Relaxed structures from a DFT study of N in place of O at the 180° domain wall on (100) in tetragonal PbTiO3

They can include metastable forms and reference structures, such as a clean host or a free molecule. Learned potentials proposed many of the starting structures, and made any amorphous part.

The defect with the wall at one place (NO107Pb36Ti36, charge -1), relaxed in r2SCAN+rVV10:
180
Lattice="8.2658 0 0 0 7.8106 0 0.0004 0.0001 35.1343" pbc="T T T"
O 2.024 1.871 0.005
O 6.158 1.862 0.005
O 2.025 5.763 0.005
O 6.157 5.773 0.005
O 0.071 1.918 1.927
O 4.204 1.919 1.926
Ti 1.884 2.007 1.943
Ti 6.017 2.008 1.943
O 0.071 5.824 1.926
O 4.204 5.823 1.926
Ti 1.884 5.913 1.943
Ti 6.017 5.913 1.942
O 2.139 3.878 1.975
O 6.273 3.878 1.97
O 2.14 7.784 1.967
O 6.272 7.783 1.973
Pb 3.766 0.03 3.901
Pb 7.899 0.03 3.9
O 2.187 1.921 3.906
O 6.32 1.927 3.906
Pb 3.765 3.935 3.901
Pb 7.899 3.935 3.9
O 2.187 5.834 3.906
O 6.32 5.829 3.906
O 0.095 1.937 5.849
O 4.228 1.938 5.848
O 2.188 3.892 5.85
O 0.095 5.843 5.849
O 4.228 5.842 5.848
Ti 1.865 1.95 5.853
Ti 5.998 1.95 5.854
O 6.322 3.892 5.857
Ti 1.865 5.855 5.854
Ti 5.998 5.855 5.853
O 2.188 7.797 5.858
O 6.321 7.797 5.854
O 2.191 1.945 7.802
O 6.323 1.938 7.804
Pb 3.766 3.899 7.813
Pb 7.9 3.899 7.813
O 2.191 5.839 7.802
O 6.323 5.846 7.804
Pb 3.767 7.804 7.814
Pb 7.9 7.804 7.813
O 2.187 7.8 9.739
O 0.094 1.941 9.752
Ti 1.864 1.942 9.761
O 4.228 1.94 9.752
Ti 5.997 1.943 9.762
O 2.186 3.894 9.757
O 6.32 3.895 9.751
O 0.094 5.848 9.752
Ti 1.864 5.85 9.762
O 4.228 5.848 9.752
Ti 5.997 5.848 9.761
O 6.32 7.8 9.754
O 2.185 1.926 11.7
O 6.319 1.945 11.706
Pb 3.767 3.897 11.726
Pb 7.897 3.896 11.725
O 6.319 5.847 11.706
O 2.185 5.863 11.7
Pb 3.764 7.802 11.733
Pb 7.898 7.802 11.724
O 4.22 1.951 13.641
O 2.173 3.896 13.617
O 4.22 5.841 13.64
O 6.317 7.802 13.648
O 0.089 1.944 13.655
Ti 1.861 1.949 13.665
Ti 5.985 1.943 13.669
O 6.322 3.897 13.653
O 0.089 5.848 13.656
Ti 1.861 5.848 13.666
Ti 5.985 5.85 13.668
O 2.171 7.801 13.671
O 6.318 1.945 15.613
O 2.166 1.987 15.598
Pb 7.914 3.904 15.614
O 2.166 5.802 15.598
O 6.317 5.847 15.613
Pb 7.91 7.807 15.619
Pb 3.744 3.901 15.656
Pb 3.719 7.806 15.693
Ti 1.841 1.913 17.569
O 0.05 1.976 17.581
O 4.25 1.956 17.579
Ti 6.023 1.959 17.57
O 2.243 3.895 17.573
O 6.315 3.897 17.578
O 0.049 5.813 17.58
O 4.25 5.836 17.581
Ti 1.842 5.896 17.57
Ti 6.024 5.854 17.568
N 2.161 7.803 17.581
O 6.334 7.802 17.575
Pb 3.729 0.017 19.424
Pb 7.921 0.026 19.488
O 6.327 1.936 19.536
Pb 3.758 3.923 19.452
Pb 7.923 3.935 19.493
O 6.33 5.84 19.536
O 2.177 1.993 19.552
O 2.172 5.783 19.552
O 0.095 1.931 21.53
Ti 1.901 2.005 21.478
Ti 6.029 2.001 21.477
O 6.318 3.888 21.493
O 0.094 5.835 21.531
O 4.226 5.832 21.542
Ti 1.9 5.904 21.479
Ti 6.028 5.912 21.477
O 2.165 7.793 21.46
O 6.309 7.794 21.501
O 4.226 1.944 21.55
O 2.17 3.889 21.553
Pb 4.032 0.154 23.363
Pb 8.186 0.167 23.388
O 2.087 1.842 23.443
O 6.235 1.89 23.436
Pb 4.035 4.062 23.366
Pb 8.161 4.065 23.376
O 2.1 5.829 23.442
O 6.229 5.782 23.435
O 4.024 1.919 25.374
O 8.154 1.914 25.379
Ti 2.213 1.995 25.367
Ti 6.341 1.998 25.364
O 1.962 3.879 25.392
O 6.1 3.879 25.418
O 4.025 5.827 25.383
O 8.154 5.829 25.377
Ti 2.213 5.903 25.366
Ti 6.341 5.904 25.364
O 1.963 7.785 25.443
O 6.093 7.785 25.41
Pb 0.319 0.03 27.299
Pb 4.451 0.028 27.297
O 1.904 1.939 27.348
O 6.035 1.922 27.346
Pb 0.319 3.935 27.298
Pb 4.453 3.936 27.299
O 1.903 5.815 27.349
O 6.037 5.833 27.347
O 3.989 1.933 29.297
O 8.121 1.934 29.296
Ti 2.217 1.958 29.275
Ti 6.348 1.957 29.274
O 1.894 3.889 29.311
O 6.026 3.89 29.298
O 3.989 5.838 29.296
O 8.121 5.836 29.297
Ti 2.216 5.862 29.274
Ti 6.349 5.863 29.275
O 1.895 7.795 29.292
O 6.028 7.795 29.304
Pb 0.31 0.033 31.213
Pb 4.443 0.033 31.214
O 1.888 1.917 31.243
O 6.02 1.927 31.243
Pb 0.31 3.939 31.214
Pb 4.442 3.938 31.214
O 1.887 5.836 31.243
O 6.021 5.828 31.243
O 3.996 1.921 33.226
O 8.128 1.921 33.226
Ti 2.184 2.01 33.188
Ti 6.317 2.01 33.187
O 1.923 3.88 33.179
O 6.055 3.88 33.186
O 3.995 5.827 33.226
O 8.129 5.827 33.227
Ti 2.184 5.916 33.187
Ti 6.317 5.915 33.188
O 1.921 7.785 33.191
O 6.055 7.785 33.183
Pb 4.12 0.2 35.12
Pb 8.251 0.201 35.121
Pb 4.116 4.106 35.123
Pb 8.253 4.105 35.122
